Relaxed surfaces of Sc3Ti4WN8 (Cm)

Miller indices refer to the conventional cell with roughly a = 10.6 Å, b = 6.1 Å, c = 5.3 Å, beta = 109.5°. A slab's termination, or an adsorbate's site, needn't be the most stable one. Unless it was free, the lattice is the bulk crystal's, which may come from another functional.

A (20-1) slab (16 N, 6 Sc, 8 Ti and 2 W atoms), relaxed in RPBE with the first 16 atoms held:
32
Lattice="6.1956 0 0 -3.0978 6.1819 0 0 0 21.5563" pbc="T T F"
W 0 3.18 9.607
N 1.579 1.571 9.742
N 4.616 1.571 9.742
Ti 3.098 3.052 9.702
N -1.57 4.616 9.681
N 1.57 4.616 9.681
Ti 0 6.09 9.731
Sc 3.098 6.176 9.705
N 3.098 0.006 11.82
N 0 3.021 11.814
N 0 0.044 11.939
Ti 1.591 1.508 11.92
Ti 4.604 1.508 11.92
N 3.098 3.017 11.894
Sc -1.55 4.611 11.889
Sc 1.55 4.611 11.889
N 0 3.111 7.368
N 3.098 6.082 7.479
Sc 1.535 1.518 7.551
Sc 4.66 1.518 7.551
N 3.098 3.121 7.563
N 0 6.082 7.57
Ti -1.512 4.572 7.681
Ti 1.512 4.572 7.681
W 3.098 0.117 13.842
Ti 3.098 3.027 13.923
Ti 3.098 6.176 13.945
N 1.576 1.54 14.149
N 4.619 1.54 14.149
Sc 0 3.089 14.053
N -1.583 4.714 14.118
N 1.583 4.714 14.118

A (20-1) slab (16 N, 6 Sc, 8 Ti and 2 W atoms), relaxed in RPBE with the first 16 atoms held:
32
Lattice="6.1956 0 0 -3.0978 6.1819 0 0 0 21.5563" pbc="T T F"
N 0 3.111 6.118
N 3.098 6.082 6.229
Sc 1.535 1.518 6.301
Sc 4.66 1.518 6.301
N 3.098 3.121 6.313
N 0 6.082 6.32
Ti -1.512 4.572 6.431
Ti 1.512 4.572 6.431
W 0 3.18 8.357
N -1.57 4.616 8.431
N 1.57 4.616 8.431
N 1.579 1.571 8.492
N 4.616 1.571 8.492
Ti 3.098 3.052 8.452
Ti 0 6.09 8.481
Sc 3.098 6.176 8.455
N 3.098 3.028 10.636
Sc -1.534 4.588 10.614
Sc 1.534 4.588 10.614
N 0 6.175 10.558
N 0 0.03 10.712
Ti 1.579 1.518 10.669
Ti 4.617 1.518 10.669
N 0 3.003 10.653
W 3.098 0.114 12.581
Ti 3.098 3.025 12.664
Ti 3.098 6.154 12.695
Sc 0 3.081 12.838
N 1.582 1.529 12.903
N 4.614 1.529 12.903
N -1.582 4.706 12.86
N 1.582 4.706 12.86

A (20-1) slab with CO added as an adsorbate (1 C, 16 N, 1 O, 6 Sc, 8 Ti and 2 W atoms), relaxed in RPBE with the first 16 atoms held:
34
Lattice="6.1956 0 0 -3.0978 6.1819 0 0 0 21.5563" pbc="T T F"
N 0 3.111 6.118
N 3.098 6.082 6.229
Sc 1.535 1.518 6.301
Sc 4.66 1.518 6.301
N 3.098 3.121 6.313
N 0 6.082 6.32
Ti -1.512 4.572 6.431
Ti 1.512 4.572 6.431
W 0 3.18 8.357
N -1.57 4.616 8.431
N 1.57 4.616 8.431
N 1.579 1.571 8.492
N 4.616 1.571 8.492
Ti 3.098 3.052 8.452
Ti 0 6.09 8.481
Sc 3.098 6.176 8.455
N 3.098 0.034 10.559
N 0 3 10.648
Sc -1.517 4.608 10.636
Sc 1.517 4.608 10.636
N 0 0.029 10.732
Ti 1.586 1.505 10.686
Ti 4.61 1.505 10.686
N 3.098 3.019 10.673
Ti 3.098 3.134 12.687
Ti 3.098 6.148 12.709
W 3.098 0.007 12.832
N 1.553 1.533 12.812
N 4.643 1.533 12.812
Sc 0 3.05 12.847
N -1.635 4.622 12.855
N 1.634 4.622 12.855
C -0.002 6.179 14.823
O 3.093 0.009 15.996
